Relaxed structures from a DFT study of a C dangling bond (backed by three Si) near the interface of SiO2 on the polar faces of 4H-SiC

They can include metastable forms and reference structures, such as a clean host or a free molecule. Learned potentials proposed many of the starting structures, and made any amorphous part.

A periodic cell (C182H15O126Si240, charge -1), relaxed in HSE06:
563
Lattice="10.6704 11.089 0 -11.524 11.089 0 -0.8096 0.6209 25.9901" pbc="T T T"
C 4.057 4.635 0.513
C 3.634 15.724 0.516
C -7.929 7.626 0.64
C 3.165 7.626 0.644
C 0.965 5.31 0.736
C -4.939 6.865 0.714
C 6.153 6.865 0.72
C -2.819 9.036 0.713
C 8.272 9.033 0.717
C -3.561 12.137 0.749
C 7.538 12.136 0.745
C -6.589 12.723 0.662
C 4.51 12.722 0.662
C 0.544 16.39 0.737
C 1.884 2.385 0.777
C -1.083 3.055 0.803
C -1.911 6.069 0.819
C 0.186 8.303 0.806
C -5.79 9.819 0.798
C 5.303 9.817 0.796
C -8.779 10.563 0.776
C 2.315 10.561 0.772
C -0.671 11.202 0.782
C 10.424 11.203 0.784
C 1.461 13.471 0.777
C -1.511 14.141 0.807
C -4.494 14.981 0.795
C 6.61 14.982 0.796
C -2.34 17.157 0.819
C -0.245 19.38 0.819
Si 2.742 5.862 1.175
Si -7.898 13.991 1.243
Si 3.201 13.984 1.244
Si 2.326 16.941 1.182
Si -6.217 8.087 1.342
Si 4.861 8.087 1.344
Si 1.828 8.804 1.323
Si -4.052 10.323 1.283
Si 7.029 10.328 1.284
Si -5.793 16.22 1.304
Si 5.314 16.221 1.303
Si 0.605 3.595 1.396
Si -2.354 4.332 1.41
Si -0.21 6.66 1.4
Si -3.232 7.328 1.353
Si -1.063 9.459 1.361
Si -7.06 11.044 1.374
Si 4.023 11.039 1.371
Si 1.03 11.744 1.389
Si -10.065 11.756 1.395
Si -4.926 13.265 1.366
Si 6.171 13.268 1.363
Si 0.18 14.666 1.398
Si -2.787 15.407 1.403
Si -0.653 17.673 1.448
Si -3.674 18.411 1.36
Si 1.469 19.909 1.355
Si -1.544 20.59 1.39
Si -1.885 12.443 1.51
Si 9.206 12.46 1.51
C 2.748 5.845 3.131
C 2.324 16.932 3.134
C -3.221 7.322 3.24
C -6.22 8.073 3.226
C 4.878 8.074 3.229
C 1.917 8.812 3.245
C -4.065 10.315 3.203
C 7.033 10.314 3.201
C 6.168 13.241 3.248
C -7.905 13.989 3.171
C 3.194 13.988 3.172
C -5.799 16.202 3.205
C 5.301 16.202 3.204
C -3.649 18.409 3.243
C 1.478 19.895 3.242
C 0.618 3.61 3.275
C -2.363 4.354 3.28
C -0.228 6.565 3.289
C -1.108 9.533 3.274
C -7.063 11.038 3.252
C 4.035 11.037 3.252
C -10.056 11.758 3.273
C 1.041 11.757 3.271
C -1.924 12.479 3.346
C 9.175 12.478 3.344
C -4.932 13.242 3.25
C 0.192 14.698 3.276
C -2.79 15.448 3.274
C -0.648 17.661 3.301
C -1.525 20.611 3.271
Si 2.338 4.132 3.823
Si 4.441 6.345 3.826
Si 1.486 7.082 3.841
Si -4.501 8.573 3.837
Si 6.587 8.573 3.839
Si -6.217 14.478 3.848
Si 4.883 14.477 3.847
Si 1.915 15.214 3.826
Si 4.022 17.431 3.827
Si 0.21 1.9 3.926
Si -0.651 4.855 3.893
Si -3.657 5.599 3.856
Si -1.507 7.809 3.881
Si -7.49 9.308 3.87
Si 3.599 9.307 3.87
Si 0.615 10.018 3.876
Si -2.369 10.748 3.905
Si 8.724 10.752 3.904
Si -5.352 11.518 3.867
Si 5.74 11.519 3.866
Si -8.34 12.271 3.862
Si 2.755 12.265 3.86
Si -0.217 12.981 3.926
Si -3.225 13.722 3.895
Si 7.871 13.724 3.898
Si -1.08 15.932 3.898
Si -4.09 16.685 3.858
Si 1.071 18.161 3.856
Si -1.944 18.893 3.894
Si 0.191 21.117 3.886
C 2.343 4.127 5.737
C 4.452 6.345 5.732
C 1.492 7.074 5.747
C -4.508 8.567 5.739
C 6.59 8.567 5.74
C -6.213 14.471 5.749
C 4.885 14.471 5.748
C 1.917 15.215 5.738
C 4.026 17.434 5.732
C 0.2 1.898 5.801
C -0.655 4.848 5.777
C -3.656 5.598 5.75
C -1.514 7.808 5.773
C -7.49 9.305 5.764
C 3.61 9.307 5.769
C 0.62 10.031 5.779
C -2.377 10.759 5.789
C 8.723 10.755 5.785
C -5.356 11.507 5.76
C 5.742 11.507 5.759
C -8.341 12.263 5.765
C 2.757 12.263 5.764
C -0.227 12.987 5.801
C -3.229 13.723 5.777
C 7.869 13.721 5.778
C -1.082 15.939 5.776
C -4.084 16.686 5.751
C 1.067 18.163 5.752
C -1.94 18.897 5.776
C 0.194 21.119 5.78
Si 0.639 3.631 6.38
Si -2.369 4.363 6.372
Si 2.759 5.848 6.379
Si -0.216 6.58 6.365
Si -3.23 7.33 6.359
Si -6.211 8.068 6.37
Si 4.883 8.069 6.37
Si 1.907 8.799 6.384
Si -1.087 9.532 6.394
Si -4.082 10.279 6.397
Si 7.013 10.278 6.396
Si -7.061 11.028 6.39
Si 4.036 11.026 6.391
Si -10.043 11.759 6.404
Si 1.054 11.755 6.402
Si -1.947 12.484 6.387
Si 9.151 12.485 6.386
Si -4.94 13.228 6.377
Si 6.158 13.227 6.378
Si -7.913 13.984 6.386
Si 3.186 13.981 6.386
Si 0.213 14.717 6.38
Si -2.798 15.451 6.373
Si -5.798 16.203 6.36
Si 5.303 16.202 6.359
Si 2.337 16.933 6.382
Si -0.643 17.668 6.371
Si -3.661 18.418 6.362
Si 1.481 19.888 6.39
Si -1.514 20.621 6.4
C -0.212 6.584 8.245
C -3.236 7.335 8.237
C -5.798 16.203 8.244
C 5.299 16.203 8.244
C -0.638 17.672 8.247
C -3.662 18.423 8.238
C 0.646 3.629 8.259
C -2.367 4.359 8.252
C 2.759 5.843 8.28
C -6.211 8.066 8.266
C 4.887 8.065 8.267
C -9.19 8.798 8.281
C 1.907 8.798 8.279
C -1.086 9.537 8.283
C -4.084 10.281 8.29
C 7.014 10.282 8.289
C -7.063 11.023 8.288
C 4.035 11.023 8.289
C -10.044 11.761 8.294
C 1.053 11.761 8.294
C -1.947 12.482 8.26
C 9.15 12.481 8.259
C -4.943 13.217 8.261
C 6.154 13.217 8.261
C -7.911 13.976 8.286
C 3.187 13.976 8.287
C 0.219 14.719 8.259
C -2.793 15.448 8.252
C 2.333 16.932 8.281
C -1.513 20.626 8.284
Si -1.056 3.107 8.846
Si -1.933 6.118 8.821
Si -1.483 14.195 8.847
Si -4.533 14.948 8.833
Si 6.565 14.948 8.833
Si -2.361 17.206 8.823
Si 1.053 5.349 8.907
Si -4.932 6.833 8.885
Si -7.907 7.567 8.914
Si 3.188 7.567 8.913
Si 0.198 8.302 8.897
Si -2.8 9.047 8.9
Si -5.788 9.785 8.92
Si 5.308 9.785 8.92
Si -8.765 10.524 8.914
Si 2.332 10.523 8.913
Si -11.761 11.268 8.906
Si -0.664 11.267 8.905
Si -3.649 12.008 8.914
Si 7.447 12.009 8.914
Si -6.641 12.742 8.938
Si 4.456 12.742 8.939
Si -9.614 13.492 8.923
Si 1.484 13.49 8.922
Si -7.491 15.699 8.914
Si 3.608 15.698 8.915
Si 0.627 16.436 8.909
Si -5.36 17.922 8.886
Si -0.228 19.391 8.899
Si -3.228 20.137 8.901
C -1.044 3.093 10.707
C -1.934 6.121 10.669
C -1.47 14.183 10.708
C -4.541 14.937 10.683
C 6.556 14.937 10.683
C -2.361 17.21 10.671
C 1.052 5.343 10.817
C -4.931 6.831 10.782
C -7.904 7.568 10.82
C 3.193 7.568 10.819
C 0.194 8.295 10.789
C -2.802 9.046 10.795
C -5.788 9.785 10.825
C 5.309 9.785 10.825
C -8.769 10.525 10.803
C 2.328 10.525 10.802
C -11.765 11.275 10.798
C -0.668 11.275 10.797
C -3.646 12.012 10.825
C 7.452 12.012 10.824
C -9.616 13.499 10.828
C 1.482 13.499 10.829
C -7.486 15.698 10.821
C 3.612 15.698 10.822
C 0.625 16.432 10.818
C -5.358 17.92 10.783
C -0.232 19.384 10.79
C -3.229 20.135 10.796
C -6.644 12.74 10.867
C 4.453 12.74 10.868
Si -2.365 4.355 11.086
Si -2.792 15.443 11.087
Si -1.51 1.426 11.45
Si -5.326 5.093 11.384
Si 2.764 5.844 11.448
Si -0.258 6.562 11.391
Si -3.215 7.299 11.382
Si -9.2 8.8 11.415
Si 1.897 8.8 11.414
Si -1.084 9.543 11.39
Si -4.077 10.28 11.436
Si 7.019 10.281 11.436
Si -10.052 11.765 11.404
Si 1.045 11.765 11.404
Si -1.937 12.515 11.45
Si -4.919 13.254 11.447
Si 6.178 13.254 11.447
Si -5.753 16.182 11.384
Si 2.338 16.932 11.449
Si -0.684 17.65 11.393
Si -3.642 18.388 11.383
Si -1.511 20.632 11.391
Si 0.604 3.622 11.452
Si -6.196 8.061 11.46
Si 4.9 8.061 11.46
Si -7.075 10.999 11.478
Si 4.021 10.999 11.477
Si -7.923 13.991 11.497
Si 3.174 13.991 11.497
Si 0.177 14.71 11.453
C -2.358 4.337 12.81
C -2.785 15.426 12.81
C -5.28 5.081 13.264
C -0.286 6.53 13.292
C -3.197 7.268 13.277
C -9.22 8.795 13.289
C 1.877 8.795 13.289
C -1.081 9.557 13.26
C -4.078 10.279 13.325
C 7.019 10.28 13.325
C -10.049 11.766 13.261
C 1.048 11.766 13.261
C -5.707 16.17 13.264
C -0.712 17.619 13.293
C -3.623 18.357 13.278
C -1.508 20.646 13.26
C -1.515 1.452 13.427
C 0.563 3.625 13.405
C 2.784 5.858 13.353
C -6.178 8.055 13.402
C 4.919 8.055 13.402
C -7.078 10.98 13.401
C 4.019 10.98 13.401
C -1.942 12.54 13.427
C -4.903 13.267 13.379
C 6.194 13.267 13.379
C 0.136 14.714 13.406
C 2.357 16.947 13.354
C -7.942 14.011 13.459
C 3.154 14.011 13.46
Si -0.904 4.792 13.838
Si -3.459 5.435 13.785
Si -1.502 7.813 13.839
Si -1.331 15.88 13.839
Si -3.886 16.524 13.785
Si -1.929 18.902 13.839
Si -2.742 2.881 13.868
Si -6.543 6.297 13.915
Si 4.554 6.298 13.915
Si 1.42 7.071 13.888
Si -10.48 10.045 13.878
Si 0.617 10.045 13.878
Si -2.369 10.773 13.924
Si 8.728 10.774 13.924
Si -3.169 13.969 13.868
Si 0.994 18.16 13.889
Si 0.223 1.873 13.988
Si 2.245 4.197 14.036
Si -4.433 8.525 13.954
Si 6.663 8.525 13.954
Si -7.542 9.214 14.029
Si 3.554 9.214 14.029
Si -5.355 11.519 13.962
Si 5.742 11.519 13.962
Si -8.364 12.236 13.958
Si 2.732 12.236 13.958
Si -0.203 12.961 13.988
Si -6.176 14.504 13.955
Si 4.921 14.504 13.955
Si 1.818 15.285 14.037
C -2.378 4.406 15.126
C -2.805 15.495 15.127
H 1.263 7.141 15.336
H 0.837 18.231 15.336
O -6.306 6.161 15.544
O 4.792 6.162 15.544
O -1.558 7.94 15.469
O -10.43 10.213 15.523
O 0.667 10.212 15.523
O -1.985 19.03 15.47
O 0.425 1.656 15.649
O -4.105 8.558 15.584
O 6.992 8.559 15.585
O -7.773 8.938 15.647
O 3.324 8.938 15.648
O -2.363 10.508 15.555
O 8.735 10.509 15.555
O -5.46 11.535 15.579
O 5.635 11.534 15.579
O -8.575 12.116 15.588
O 2.521 12.115 15.588
O -0.003 12.744 15.649
O -6.014 14.719 15.586
O 5.084 14.719 15.586
O 1.988 4.487 15.651
O 1.56 15.575 15.653
Si -2.61 8.998 16.119
Si -3.037 20.088 16.119
H -2.395 4.446 16.211
Si -9.999 11.631 16.213
Si 1.098 11.63 16.214
H -2.822 15.534 16.212
Si -6.344 16.003 16.512
Si 4.754 16.003 16.512
H -0.707 1.767 17.081
Si 2.394 5.136 17.087
O 2.438 6.751 17.082
Si -8.025 8.246 17.107
Si 3.07 8.247 17.108
Si -5.311 11.839 17.143
Si 5.785 11.839 17.143
H -1.136 12.854 17.086
Si 1.968 16.225 17.089
O 2.011 17.839 17.083
O -4.081 12.862 17.33
O 7.014 12.864 17.327
O -7.651 15.661 17.395
O 3.447 15.66 17.396
O -4.834 5.277 17.647
O -5.261 16.366 17.648
O -2.349 8.938 17.686
O -6.646 12.552 17.737
O 4.45 12.552 17.738
O -2.776 20.028 17.686
O -6.571 8.188 17.793
O 4.525 8.19 17.795
O -9.879 11.488 17.813
O 1.217 11.488 17.814
O -1.089 1.545 17.939
O -5.041 10.406 17.859
O 6.057 10.408 17.861
O -1.514 12.634 17.946
O -9.023 9.095 18.057
O 2.073 9.096 18.058
O 1.5 4.59 18.317
O 1.077 15.682 18.323
Si -2.923 13.241 18.391
Si 8.174 13.245 18.384
O -2.391 3.777 18.509
O -2.817 14.864 18.511
Si -5.528 9.071 18.638
Si 5.568 9.072 18.64
O -2.159 6.476 18.71
O -2.587 17.563 18.707
Si -2.712 7.985 18.934
Si -9.624 10.317 18.933
Si 1.471 10.316 18.936
Si -3.142 19.071 18.93
O -4.324 8.074 19.038
O -4.751 19.163 19.038
Si -6.984 13.307 19.134
Si 4.115 13.306 19.136
Si -5.229 5.037 19.242
Si -5.657 16.125 19.242
O -8.544 13.697 19.265
O 2.555 13.697 19.27
O -6.055 14.574 19.406
O 5.044 14.574 19.405
Si -2.411 5.07 19.488
Si -2.839 16.157 19.486
Si 1.876 3.714 19.644
Si 1.452 14.803 19.648
H -6.278 5.936 19.712
O 0.066 10.014 19.657
H -6.705 17.026 19.713
O -0.361 21.103 19.653
O -3.353 12.546 19.785
O 7.746 12.544 19.778
O -6.241 9.558 19.987
O 4.859 9.559 19.99
O -3.889 5.226 20.127
O -4.316 16.315 20.127
O 0.52 3.01 20.175
O -8.59 10.657 20.153
O 2.509 10.659 20.151
O 0.096 14.102 20.183
O -2.052 8.592 20.259
O -6.575 12.253 20.276
O 4.526 12.253 20.278
O -2.478 19.676 20.256
O -1.323 4.843 20.649
O -1.749 15.937 20.649
Si -7.043 10.768 20.67
Si 4.054 10.768 20.671
Si -1.005 9.68 20.824
Si -1.435 20.769 20.814
O 2.429 4.658 20.865
O 2.006 15.747 20.872
Si -0.516 3.592 21.291
O -1.851 10.972 21.304
O 9.242 10.966 21.305
Si -2.852 12.246 21.287
Si 8.246 12.246 21.279
Si -0.944 14.684 21.293
O -1.551 2.448 21.731
O -1.982 13.544 21.734
O 1.031 6.679 21.758
O 0.63 17.782 21.766
O -0.238 9.001 22.072
O -0.667 20.093 22.067
Si 1.651 5.241 22.173
O -6.581 10.684 22.217
O 4.518 10.688 22.219
O -4.179 12.019 22.205
O 6.922 12.021 22.202
Si 1.231 16.331 22.179
O 0.421 4.198 22.481
O -0.011 15.303 22.484
Si 0.192 7.624 22.78
Si -0.227 18.718 22.77
Si -5.473 11.522 23.074
Si 5.625 11.532 23.07
O -1.132 6.787 23.229
O -1.545 17.875 23.228
O 2.542 5.478 23.499
O 2.112 16.58 23.511
O -6.304 12.657 23.839
O 4.805 12.666 23.842
O 1.186 7.883 24.024
O 0.726 19.011 24.049
O -2.243 4.444 24.106
O -2.689 15.549 24.132
O -7.393 14.791 24.249
O 3.693 14.788 24.246
O -1.338 2.026 24.34
O -6.022 5.998 24.326
O -7.161 8.187 24.289
O 3.935 8.202 24.299
O -4.421 8.253 24.299
O 2.363 10.111 24.348
O -2.408 10.408 24.328
O -4.943 10.645 24.305
O 6.17 10.654 24.297
O 0.002 11.292 24.322
O -1.777 13.116 24.346
O -6.455 17.092 24.327
O -4.851 19.338 24.31
O -8.717 10.119 24.354
O -11.096 11.248 24.357
O -8.894 12.674 24.387
O 2.213 12.662 24.385
O -2.811 21.464 24.363
Si -1.516 5.876 24.501
Si -1.931 16.962 24.499
Si -7.846 16.264 24.619
Si 3.257 16.263 24.621
Si -5.773 7.519 24.839
Si 5.309 7.523 24.845
Si -8.653 8.566 24.783
Si 2.427 8.562 24.791
Si -7.439 13.294 24.768
Si 3.656 13.29 24.768
Si -3.773 9.68 24.852
Si 7.313 9.676 24.855
Si -9.596 11.326 24.926
Si 1.487 11.319 24.924
Si -1.459 11.616 24.913
Si 9.633 11.628 24.914
Si -2.294 3.124 25.069
Si -2.727 14.206 25.076
O -0.109 5.665 25.315
O -0.522 16.758 25.316
O -2.614 6.689 25.369
O -4.088 13.244 25.364
O 7.026 13.232 25.36
O -2.966 17.854 25.377
H 0.992 3.015 25.674
H -4.835 4.504 25.692
H -6.626 10.449 25.696
H 4.458 10.445 25.694
H 0.568 14.097 25.673
H -5.274 15.587 25.691
H -1.075 19.955 25.715
